Relaxed surfaces of Hg12Sn (Im-3)

Miller indices refer to the conventional cell with roughly a = 8.9 Å. A slab's termination, or an adsorbate's site, needn't be the most stable one. Unless it was free, the lattice is the bulk crystal's, which may come from another functional.

A (431) slab (72 Hg and 6 Sn atoms), relaxed in r2SCAN+rVV10 with the first 30 atoms held:
78
Lattice="7.4811 0 0 2.4937 25.4309 0 0 0 24.1461" pbc="T T F"
Hg 7.454 6.831 10.139
Hg 3.208 15.396 10.23
Hg 8.196 9.863 10.528
Hg 9.26 18.503 10.6
Hg 6.767 12.97 10.899
Hg 6.767 20.368 11.041
Hg 2.521 21.534 10.99
Hg 7.454 3.555 11.187
Hg 7.454 16.022 11.214
Sn 7.481 23.475 11.411
Hg 5.015 5.496 11.609
Hg 5.015 17.963 11.636
Hg 5.702 1.151 11.782
Hg 4.96 25.415 11.833
Hg 5.702 8.549 11.924
Hg 3.208 3.016 12.222
Hg 4.273 11.656 12.295
Hg 1.779 6.123 12.593
Hg 1.779 13.521 12.735
Hg 5.015 14.687 12.684
Hg 2.466 9.176 12.908
Hg 4.96 22.139 12.882
Sn 2.494 16.628 13.106
Hg 7.509 11.116 13.33
Hg 2.521 24.08 13.303
Hg 7.454 18.569 13.527
Hg 3.208 19.735 13.477
Hg 0.715 1.702 13.618
Hg 8.196 21.6 13.917
Hg 6.767 4.809 13.989
Hg 7.207 1.466 7.079
Hg 9.293 23.889 7.186
Hg 1.747 6.994 7.306
Hg 2.513 9.944 7.424
Hg 6.582 8.628 7.579
Hg 2.659 17.303 7.777
Hg 7.442 4.509 7.968
Hg 4.847 6.282 8.021
Hg 7.619 19.184 8.033
Sn 7.362 11.594 8.293
Hg 4.966 13.796 8.312
Hg 8.246 14.814 8.312
Hg 7.388 22.083 8.556
Hg 6.583 25.231 8.599
Hg 5.752 16.886 8.677
Hg 4.418 22.84 8.718
Hg 5.126 2.699 9.047
Hg 4.267 19.766 8.967
Hg 1.819 1.715 9.305
Hg 4.821 10.322 9.459
Sn 2.83 4.618 9.71
Hg 2.538 12.365 9.845
Hg 2.498 24.848 10.037
Hg 3.171 7.872 10.187
Hg 4.322 6.75 14.302
Hg 6.643 24.754 14.348
Hg 7.392 8.009 14.438
Hg 7.385 15.469 14.446
Hg 4.82 2.429 14.62
Sn 4.547 9.9 14.828
Hg 2.586 4.39 15.205
Hg 2.854 12.413 15.436
Hg 6.035 12.939 15.477
Hg 3.918 15.428 15.583
Hg 5.575 20.572 15.584
Hg 4.174 23.458 15.932
Sn 7.374 2.816 16.144
Hg 5.822 17.656 16.086
Hg 9.078 25.268 16.181
Hg 2.587 1.081 16.342
Hg 2.493 8.31 16.393
Hg 7.959 10.622 16.431
Hg 9.029 17.918 16.385
Hg 2.511 20.825 16.381
Hg 0.609 6.069 16.824
Hg 7.453 22.716 16.758
Hg 8.739 14.634 16.994
Hg 5.022 5.708 17.091

A (413) slab (72 Hg and 6 Sn atoms), relaxed in r2SCAN+rVV10 with the first 28 atoms held:
78
Lattice="7.4811 0 0 -2.4937 25.4309 0 0 0 24.1062" pbc="T T F"
Hg 2.521 6.936 10.19
Hg -0.027 17.517 10.528
Hg 2.521 10.323 10.79
Hg 5.702 1.705 10.937
Hg 6.767 5.976 10.854
Hg 0.027 22.843 10.945
Hg -1.779 19.921 11.123
Sn 2.494 15.65 11.206
Hg -0.715 11.378 11.289
Hg 1.779 4.164 11.476
Hg 4.96 8.457 11.467
Hg 2.466 20.976 11.622
Hg -1.779 25.323 11.558
Hg 5.015 13.783 11.884
Hg 2.466 24.363 12.222
Hg 1.779 12.823 12.548
Hg 5.015 17.17 12.484
Hg 5.015 4.259 12.639
Hg 0.715 8.552 12.631
Hg 3.208 1.337 12.817
Sn 4.987 22.497 12.9
Hg 1.779 18.225 12.983
Hg 4.273 11.01 13.17
Hg -0.027 15.303 13.162
Hg -0.027 2.392 13.317
Hg 3.208 6.739 13.252
Hg 0.027 20.63 13.578
Hg -0.027 5.779 13.917
Hg 2.158 5.458 7.266
Hg 5.267 13.512 7.296
Hg 2.454 22.054 7.334
Hg 1.986 9.704 7.447
Hg -0.456 17.791 7.518
Hg 1.672 15.502 7.583
Hg 6.777 6.28 7.682
Hg -0.695 22.972 7.662
Hg 4.258 7.811 7.823
Hg 5.072 20.29 7.868
Hg 0.51 12.229 8.071
Sn 5.002 1.921 8.201
Hg 4.975 25.408 8.299
Hg 4.594 16.204 8.618
Hg 4.995 10.682 8.769
Hg 0.096 3.557 8.964
Hg 0.67 20.313 9.052
Hg 1.662 24.547 9.107
Hg 4.176 4.54 9.423
Hg 3.068 13.089 9.473
Hg 2.323 1.584 9.656
Sn 0.072 8.762 9.698
Hg 3.19 18.615 9.737
Hg -0.391 14.54 9.845
Hg 4.263 22.791 9.755
Hg 0.391 23.607 14.262
Sn 2.422 3.953 14.408
Hg 0.171 11.131 14.45
Hg 3.218 15.356 14.351
Hg 4.291 19.531 14.369
Hg 4.414 25.057 14.633
Hg 5.799 8.176 14.684
Hg 5.819 13.599 14.999
Hg 2.398 9.158 15.143
Hg -0.67 17.833 15.054
Hg 4.98 2.034 15.337
Hg 2.887 21.943 15.489
Hg 2.507 12.738 15.807
Sn 4.973 10.795 15.905
Hg 1.983 0.486 16.035
Hg 2.409 17.857 16.238
Hg 5.717 4.904 16.283
Hg 3.198 6.436 16.424
Hg 0.695 15.175 16.444
Hg -1.672 22.645 16.523
Hg 0.456 20.355 16.588
Hg 0.508 3.012 16.659
Hg 0.335 7.257 16.84
Hg 5.027 16.093 16.773
Hg 2.214 24.634 16.81

A (332) slab (72 Hg and 6 Sn atoms), relaxed in r2SCAN+rVV10 with the first 32 atoms held:
78
Lattice="12.2166 0 0 0 14.3252 0 0 0 25.739" pbc="T T F"
Hg 8.09 7.469 10.823
Hg 3.088 0.929 10.899
Hg 11.341 10.433 10.997
Hg 6.984 10.404 11.058
Hg 3.021 5.582 11.157
Hg 10.235 13.367 11.232
Hg 1.981 8.546 11.331
Hg 11.11 7.053 11.595
Hg 7.215 2.203 11.754
Sn 6.108 5.209 11.949
Hg 5.002 8.216 12.143
Hg 1.106 3.365 12.302
Hg 10.235 1.873 12.566
Hg 9.196 4.836 12.74
Hg 1.981 11.376 12.665
Hg 5.233 0.014 12.839
Hg 0.875 14.311 12.9
Hg 9.129 9.489 12.999
Hg 4.127 2.949 13.074
Hg 8.09 12.453 13.173
Hg 5.002 10.96 13.437
Hg 1.106 6.11 13.596
Sn 0 9.116 13.79
Hg 11.11 12.123 13.985
Hg 7.215 7.272 14.144
Hg 4.127 5.779 14.408
Hg 8.09 0.958 14.507
Hg 3.088 8.743 14.582
Hg 6.984 3.893 14.742
Hg 11.341 3.921 14.681
Hg 3.021 13.396 14.84
Hg 10.235 6.856 14.916
Hg 8.35 13.958 7.321
Hg 2.997 11.877 7.364
Hg 1.742 0.553 7.608
Hg 11.274 13.266 7.721
Hg 6.879 2.335 7.929
Hg 7.153 8.666 8.09
Hg 4.671 0.267 8.281
Hg 0.847 9.703 8.33
Hg 10.339 8.079 8.648
Sn 6.254 11.836 8.569
Hg 1.863 3.547 8.8
Hg 5.086 6.473 8.88
Hg 1.062 6.618 8.901
Hg 8.167 5.001 8.956
Hg 9.317 11.186 8.969
Hg 3.993 9.364 9.202
Hg 9.477 1.935 9.318
Hg 4.765 3.302 9.756
Hg 1.114 12.485 9.882
Hg 11.137 4.497 10.05
Sn 0.054 1.285 10.317
Hg 7.211 13.929 10.444
Hg 4.102 12.202 10.719
Hg 2.007 2.124 15.02
Hg 11.114 0.396 15.295
Sn 6.054 13.04 15.422
Hg 7.187 9.829 15.689
Hg 4.995 1.84 15.857
Hg 1.344 11.023 15.983
Hg 8.848 12.39 16.421
Hg 2.115 4.961 16.537
Hg 9.008 3.139 16.77
Hg 5.046 7.707 16.838
Hg 10.158 9.324 16.783
Hg 1.022 7.852 16.859
Hg 4.245 10.778 16.939
Hg 7.986 6.246 17.091
Sn 12.071 2.489 17.17
Hg 5.261 4.622 17.409
Hg 1.437 14.058 17.458
Hg 11.172 5.659 17.649
Hg 11.446 11.99 17.81
Hg 7.051 1.059 18.018
Hg 4.367 13.772 18.131
Hg 9.975 0.367 18.418
Hg 3.111 2.448 18.375

A (411) slab (60 Hg and 5 Sn atoms), relaxed in r2SCAN+rVV10 with the first 23 atoms held:
65
Lattice="12.2166 0 0 -6.1083 12.9577 0 0 0 24.4381" pbc="T T F"
Hg 7.215 3.782 10.42
Hg -3.088 12.343 10.475
Hg -1.981 9.128 10.997
Hg 0.875 1.408 11.19
Hg 5.233 1.471 11.212
Hg 5.002 5.868 11.158
Hg 7.215 9.969 11.244
Hg 1.981 6.709 11.404
Hg 3.088 3.494 11.927
Hg 5.002 12.055 11.982
Hg 4.127 8.732 12.12
Sn 0 4.319 12.219
Hg 1.981 12.865 12.318
Hg 9.129 5.144 12.511
Hg 1.106 9.541 12.456
Hg 10.235 1.93 13.034
Hg -0.875 7.23 13.248
Hg 6.984 7.167 13.226
Hg -1.106 11.627 13.194
Hg 7.215 2.771 13.28
Hg -4.127 12.468 13.441
Hg 5.002 4.857 14.018
Hg -3.021 9.253 13.963
Hg 1.673 11.366 7.002
Hg -0.536 2.967 7.441
Hg 5.576 0.787 7.518
Hg -2.708 8.118 7.619
Hg -1.666 10.923 7.702
Hg 9.152 4.878 7.869
Hg 2.13 1.258 8.139
Hg -4.722 10.962 8.13
Sn 6.132 5.768 8.447
Hg 3.208 6.909 8.426
Hg 4.364 3.321 8.565
Hg 11.357 0.072 8.846
Hg 0.966 8.789 9.009
Hg 1.56 4.441 9.097
Hg 5.365 8.914 9.064
Hg 8.169 0.97 9.209
Hg -0.89 6.396 9.669
Hg 3.17 10.869 9.782
Hg 10.252 2.979 10.14
Hg 8.1 7.216 10.233
Sn -0.07 11.455 10.333
Sn 6.179 10.141 14.105
Hg 4.117 1.422 14.205
Hg 1.965 5.659 14.298
Hg 2.939 10.728 14.656
Hg 0.89 2.242 14.769
Hg 4.048 7.668 15.23
Hg -1.56 4.198 15.341
Hg 0.743 12.682 15.374
Hg 5.142 12.807 15.429
Hg 0.859 8.567 15.592
Hg 7.852 5.317 15.873
Hg 9.009 1.73 16.012
Sn 6.084 2.87 15.991
Hg -2.13 7.38 16.299
Hg -1.386 10.634 16.308
Hg 3.064 3.761 16.569
Hg -4.443 10.673 16.736
Hg 2.708 0.521 16.819
Hg 6.641 7.851 16.92
Hg 0.536 5.671 16.997
Hg 4.435 10.23 17.436

A (210) slab (72 Hg and 6 Sn atoms), relaxed in r2SCAN+rVV10 with the first 32 atoms held:
78
Lattice="8.6384 0 0 0 19.3162 0 0 0 25.38" pbc="T T F"
Hg 2.802 5.263 10.492
Hg 5.836 5.263 10.492
Hg 4.319 11.465 10.514
Hg 0 9.783 11.003
Hg 1.517 15.985 11.025
Hg 7.121 15.985 11.025
Hg 1.565 12.843 11.149
Hg 7.074 12.843 11.149
Hg 4.319 1.274 11.578
Sn 4.319 17.385 11.724
Hg 4.319 14.178 11.87
Hg 1.565 2.61 12.299
Hg 7.074 2.61 12.299
Hg 0 5.67 12.445
Hg 1.517 18.784 12.424
Hg 7.121 18.784 12.424
Hg 4.319 3.988 12.935
Hg 2.802 10.19 12.956
Hg 5.836 10.19 12.956
Hg 2.755 7.048 13.081
Hg 5.884 7.048 13.081
Hg 0 14.796 13.51
Sn 0 11.59 13.656
Hg 0 8.384 13.802
Hg 2.755 16.131 14.231
Hg 5.884 16.131 14.231
Hg 2.802 12.989 14.355
Hg 5.836 12.989 14.355
Hg 4.319 19.191 14.377
Hg 1.517 4.395 14.888
Hg 7.121 4.395 14.888
Hg 0 17.509 14.866
Hg 0 1.816 6.999
Hg 1.62 4.764 7.13
Hg 7.018 4.764 7.13
Hg 1.662 7.96 7.13
Hg 6.977 7.96 7.13
Hg 4.319 13.128 7.744
Hg 4.319 6.269 7.846
Sn 4.319 10.094 7.99
Hg 1.517 14.211 8.323
Hg 7.122 14.211 8.323
Hg 0 17.067 8.348
Hg 1.454 10.969 8.418
Hg 7.184 10.969 8.418
Hg 2.707 18.644 8.793
Hg 5.932 18.644 8.793
Hg 2.803 2.417 8.945
Hg 5.835 2.417 8.945
Hg 4.319 15.85 8.988
Hg 0 7.052 9.599
Hg 0 0.566 9.894
Sn 0 3.926 10.025
Hg 2.797 8.365 10.323
Hg 5.841 8.365 10.323
Hg 1.522 1.293 15.057
Hg 7.116 1.293 15.057
Sn 4.319 5.732 15.355
Hg 4.319 9.092 15.486
Hg 4.319 2.606 15.78
Hg 1.516 7.241 16.435
Hg 7.123 7.241 16.435
Hg 0 13.124 16.392
Hg 1.612 10.33 16.587
Hg 7.026 10.33 16.587
Hg 4.319 11.907 17.032
Hg 2.865 18.005 16.962
Hg 5.773 18.005 16.962
Hg 2.803 14.764 17.057
Hg 5.836 14.764 17.057
Sn 0 18.88 17.39
Hg 0 3.389 17.534
Hg 0 15.846 17.636
Hg 2.699 4.894 18.25
Hg 5.939 4.894 18.25
Hg 2.658 1.698 18.25
Hg 5.981 1.698 18.25
Hg 4.319 7.842 18.381

A (332) slab (72 Hg and 6 Sn atoms), relaxed in r2SCAN+rVV10 with the first 32 atoms held:
78
Lattice="12.2166 0 0 0 14.3252 0 0 0 25.3912" pbc="T T F"
Hg 8.09 0.958 10.65
Hg 3.088 8.743 10.725
Hg 11.341 3.921 10.823
Hg 6.984 3.893 10.884
Hg 3.021 13.396 10.983
Hg 10.235 6.856 11.058
Hg 1.981 2.034 11.157
Hg 11.11 0.542 11.421
Hg 7.215 10.016 11.581
Sn 6.108 13.023 11.775
Hg 5.002 1.704 11.969
Hg 1.106 11.179 12.129
Hg 10.235 9.686 12.392
Hg 1.981 4.865 12.491
Hg 9.196 12.65 12.566
Hg 0.875 7.799 12.726
Hg 5.233 7.828 12.665
Hg 9.129 2.978 12.825
Hg 4.127 10.763 12.9
Hg 8.09 5.941 12.999
Hg 5.002 4.448 13.263
Hg 1.106 13.923 13.422
Sn 0 2.605 13.616
Hg 11.11 5.611 13.811
Hg 7.215 0.761 13.97
Hg 4.127 13.593 14.234
Hg 8.09 8.772 14.333
Hg 3.088 2.231 14.408
Hg 11.341 11.735 14.507
Hg 6.984 11.706 14.568
Hg 10.235 0.345 14.742
Hg 3.021 6.885 14.667
Hg 11.583 10.785 7.18
Hg 2.951 5.65 7.27
Hg 1.893 8.605 7.453
Hg 10.768 7.512 7.632
Hg 10.376 13.668 7.569
Hg 7.068 2 7.924
Hg 0.96 3.219 8.123
Hg 4.969 8.244 8.242
Hg 10.195 2.187 8.542
Sn 5.986 5.182 8.467
Hg 4.847 14.252 8.608
Hg 9.181 5.09 8.674
Hg 2.147 11.538 8.655
Hg 0.902 0.149 8.863
Hg 8.901 9.762 8.872
Hg 7.813 12.686 8.888
Hg 3.98 2.864 9.1
Hg 5.125 11 9.373
Hg 0.913 6.052 9.585
Hg 7.25 7.391 10.186
Sn 0.021 9.095 10.232
Hg 11.02 12.087 10.169
Hg 3.98 5.767 10.572
Hg 2.129 9.86 14.819
Hg 7.305 3.541 15.222
Sn 6.087 6.533 15.159
Hg 11.074 8.236 15.205
Hg 5.195 9.576 15.806
Hg 0.984 4.627 16.018
Hg 2.128 12.764 16.291
Hg 5.206 1.153 16.529
Hg 10.512 2.941 16.504
Hg 9.424 5.866 16.519
Hg 3.961 4.09 16.737
Hg 9.144 10.538 16.717
Hg 1.261 1.376 16.783
Hg 8.13 13.44 16.849
Sn 0.122 10.446 16.924
Hg 1.139 7.383 17.15
Hg 5.148 12.409 17.268
Hg 11.257 13.628 17.467
Hg 7.949 1.959 17.822
Hg 7.557 8.116 17.759
Hg 4.215 7.023 17.938
Hg 3.157 9.978 18.121
Hg 6.742 4.842 18.211

A (310) slab (48 Hg and 4 Sn atoms), relaxed in r2SCAN+rVV10 with the first 26 atoms held:
52
Lattice="8.6384 0 0 -4.3192 13.6586 0 0 0 23.6713" pbc="T T F"
Hg 0 8.617 9.872
Hg 2.802 3.979 9.975
Hg 5.836 3.979 9.975
Hg 4.319 13.091 10.108
Hg -2.755 10.041 10.397
Hg 2.755 10.041 10.397
Hg 2.755 0.886 10.543
Hg 5.884 0.886 10.543
Sn 0 5.463 10.47
Hg 0 11.495 10.831
Hg 2.802 6.948 10.965
Hg 5.836 6.948 10.965
Hg 0 2.31 11.068
Hg 4.319 3.153 12.603
Hg -2.802 12.174 12.707
Hg 2.802 12.174 12.707
Hg 0 7.627 12.84
Hg 1.565 4.577 13.128
Hg 7.074 4.577 13.128
Sn 4.319 0 13.202
Hg -2.755 9.081 13.275
Hg 2.755 9.081 13.275
Hg 4.319 6.031 13.563
Hg 1.517 1.484 13.696
Hg 7.121 1.484 13.696
Hg 0 10.505 13.8
Hg -0.031 0.618 7.108
Hg 4.319 4.612 7.198
Hg 1.628 9.235 7.298
Hg -1.6 9.259 7.287
Hg -1.614 6.169 7.395
Hg 1.622 6.159 7.434
Hg 2.768 1.812 7.56
Hg 5.806 1.795 7.552
Sn 4.277 11.294 7.841
Hg -0.021 3.486 7.977
Hg -1.483 12.327 8.086
Hg 1.429 12.33 8.09
Hg 4.332 7.706 8.277
Hg 4.306 11.416 15.394
Hg -1.429 6.792 15.582
Hg 1.483 6.795 15.585
Hg 4.34 1.978 15.694
Sn 4.361 7.828 15.83
Hg 1.551 3.651 16.112
Hg 7.151 3.668 16.119
Hg -1.622 12.963 16.237
Hg 1.614 12.953 16.276
Hg -1.628 9.887 16.373
Hg 1.6 9.863 16.384
Hg 0.001 0.851 16.473
Hg 4.35 4.845 16.563

A (301) slab (48 Hg and 4 Sn atoms), relaxed in r2SCAN+rVV10 with the first 23 atoms held:
52
Lattice="8.6384 0 0 4.3192 13.6586 0 0 0 24.7854" pbc="T T F"
Hg 2.755 5.39 10.336
Hg 5.884 5.39 10.336
Hg 7.121 11.422 10.698
Hg 10.155 11.422 10.698
Hg 1.517 2.237 10.934
Hg 7.121 2.237 10.934
Hg 2.755 8.268 11.296
Hg 5.884 8.268 11.296
Hg 4.319 0.361 11.614
Hg 8.638 4.865 11.76
Sn 4.319 10.927 12.182
Hg 4.319 3.33 12.603
Hg 8.638 7.834 12.75
Hg 5.884 13.585 13.068
Hg 11.393 13.585 13.068
Hg 2.802 5.958 13.429
Hg 5.836 5.958 13.429
Hg 7.121 10.432 13.666
Hg 10.155 10.432 13.666
Hg 1.565 2.805 14.028
Hg 7.074 2.805 14.028
Hg 4.319 8.556 14.346
Hg 8.638 13.06 14.492
Hg 4.346 5.798 7.18
Hg 2.186 3.785 7.496
Hg 6.474 3.754 7.53
Hg 7.149 10.735 7.615
Hg 10.172 10.73 7.638
Hg 6.39 7.767 8.019
Hg 10.926 7.756 8.027
Hg 8.665 1.862 8.144
Hg 2.719 0.049 8.4
Hg 5.925 0.064 8.387
Hg 8.644 5.683 8.681
Hg 4.341 10.022 8.714
Sn 4.316 2.537 9.634
Hg 4.314 12.993 9.841
Hg 8.645 8.713 9.878
Sn 8.659 6.005 15.05
Hg 4.331 2.508 15.514
Hg 4.291 11.616 15.484
Hg 6.997 8.302 16.064
Hg 10.218 8.332 16.066
Hg 1.487 0.648 16.439
Hg 7.157 0.654 16.446
Hg 2.708 4.924 16.452
Hg 5.94 4.955 16.467
Hg 7.004 11.113 16.798
Hg 10.212 11.121 16.803
Hg 8.64 3.364 16.955
Sn 4.323 0.072 17.271
Hg 4.273 7.51 17.3

A (201) slab (72 Hg and 6 Sn atoms), relaxed in r2SCAN+rVV10 with the first 36 atoms held:
78
Lattice="8.6384 0 0 0 19.3162 0 0 0 28.0511" pbc="T T F"
Hg 2.802 4.563 11.66
Hg 5.836 4.563 11.66
Hg 1.565 1.357 11.807
Hg 7.074 1.357 11.807
Hg 4.319 17.238 11.785
Hg 2.755 12.164 12.381
Hg 5.884 12.164 12.381
Hg 0 15.599 12.403
Hg 1.517 8.958 12.527
Hg 7.121 8.958 12.527
Hg 4.319 7.006 12.935
Sn 0 3.863 13.06
Hg 4.319 0.721 13.185
Hg 1.517 18.084 13.592
Hg 7.121 18.084 13.592
Hg 0 11.444 13.717
Hg 2.755 14.878 13.738
Hg 5.884 14.878 13.738
Hg 1.565 6.37 14.313
Hg 7.074 6.37 14.313
Hg 4.319 9.804 14.334
Hg 2.802 3.164 14.459
Hg 5.836 3.164 14.459
Hg 0 1.211 14.866
Sn 4.319 17.385 14.991
Hg 0 14.242 15.116
Hg 2.802 12.289 15.524
Hg 5.836 12.289 15.524
Hg 4.319 5.649 15.648
Hg 1.565 9.083 15.67
Hg 7.074 9.083 15.67
Hg 2.755 0.575 16.245
Hg 5.884 0.575 16.245
Hg 0 4.009 16.266
Hg 1.517 16.685 16.391
Hg 7.121 16.685 16.391
Hg 0 5.523 7.384
Hg 2.777 4.159 8.431
Hg 5.861 4.159 8.431
Hg 1.607 1.172 8.493
Hg 7.032 1.172 8.493
Hg 0 8.238 8.716
Hg 4.319 18.691 8.881
Sn 0 15.36 9.585
Hg 2.758 7.047 9.702
Hg 5.88 7.047 9.702
Hg 1.718 10.511 9.747
Hg 6.92 10.511 9.747
Hg 0 3.603 9.823
Hg 4.319 2.057 10.366
Hg 2.86 14.724 10.396
Hg 5.778 14.724 10.396
Hg 1.592 17.961 10.381
Hg 7.046 17.961 10.381
Hg 0 12.711 10.904
Sn 4.319 9.503 11.246
Hg 0 6.499 11.265
Sn 0 11.744 16.805
Hg 4.319 14.749 16.786
Hg 4.319 8.536 17.147
Hg 2.727 3.287 17.67
Hg 5.911 3.287 17.67
Hg 1.459 6.524 17.656
Hg 7.18 6.524 17.656
Hg 0 19.19 17.685
Hg 4.319 17.645 18.228
Hg 2.601 10.737 18.304
Hg 6.037 10.737 18.304
Hg 1.561 14.201 18.349
Hg 7.077 14.201 18.349
Sn 4.319 5.887 18.466
Hg 0 2.557 19.17
Hg 4.319 13.01 19.335
Hg 2.713 0.76 19.558
Hg 5.926 0.76 19.558
Hg 1.542 17.089 19.62
Hg 7.097 17.089 19.62
Hg 4.319 15.724 20.667
